Relaxed structures: Fm-3m Ag(111) on P63/mmc V2GaC(0001)

1 cell of Ag(111) on 1 of V2GaC(0001), with [01-1] along [11-20]; the film is strained by +0.9% and +0.9% in the plane and −0.5% along its normal. The learned potential PET-MAD placed the film on the substrate, for up to three pairs of terminations. DFT then relaxed up to 6 Å on each side of the interface, with the rest of the substrate held and the rest of the film rigid, and the same atoms of each slab alone.

The interface (5 Ag, 2 C, 2 Ga and 4 V atoms), relaxed in r2SCAN+rVV10:
13
Lattice="2.912 0 0 -1.456 2.5219 0 0 0 35.84" pbc="T T F"
Ga 0.001 1.687 6.766
V 1.456 0.843 8.851
C -0.002 0.003 9.952
V -0.001 1.684 11.054
Ga 1.455 0.843 13.138
V -0.004 1.686 15.242
C -0.001 0.004 16.351
V 1.461 0.841 17.405
Ag -0.008 1.694 19.698
Ag 0.008 0.006 22.049
Ag 1.477 0.841 24.373
Ag 0.024 1.681 26.708
Ag 0.022 0.001 29.051

The strained slab of Fm-3m Ag(111) alone (5 Ag atoms), relaxed in r2SCAN+rVV10:
5
Lattice="2.912 0 0 -1.456 2.5219 0 0 0 22.4" pbc="T T F"
Ag 0.012 1.693 6.526
Ag 0.007 0.013 8.869
Ag 1.466 0.85 11.196
Ag 0.014 1.69 13.531
Ag 0.012 0.01 15.874

The interface (5 Ag, 2 C, 2 Ga and 4 V atoms), relaxed in r2SCAN+rVV10:
13
Lattice="2.912 0 0 -1.456 2.5219 0 0 0 35.84" pbc="T T F"
V -0.001 1.68 6.841
C 0.001 0 7.883
V 1.458 0.841 8.984
Ga 0 1.681 11.083
V 1.458 0.838 13.168
C -1.451 2.518 14.271
V 0.003 1.678 15.363
Ga 1.46 0.836 17.443
Ag 0.008 1.672 19.617
Ag 1.458 0.828 21.974
Ag 1.452 2.514 24.294
Ag -0.003 1.669 26.629
Ag 1.453 0.831 28.972

The slab of P63/mmc V2GaC(0001) alone (2 C, 2 Ga and 4 V atoms), relaxed in r2SCAN+rVV10:
8
Lattice="2.912 0 0 -1.456 2.5219 0 0 0 24" pbc="T T F"
V -0.001 1.68 6.691
C 0.001 0 7.733
V 1.458 0.841 8.834
Ga 0 1.681 10.933
V 1.456 0.839 13.01
C 1.456 2.521 14.109
V -0.001 1.681 15.211
Ga 1.456 0.841 17.308
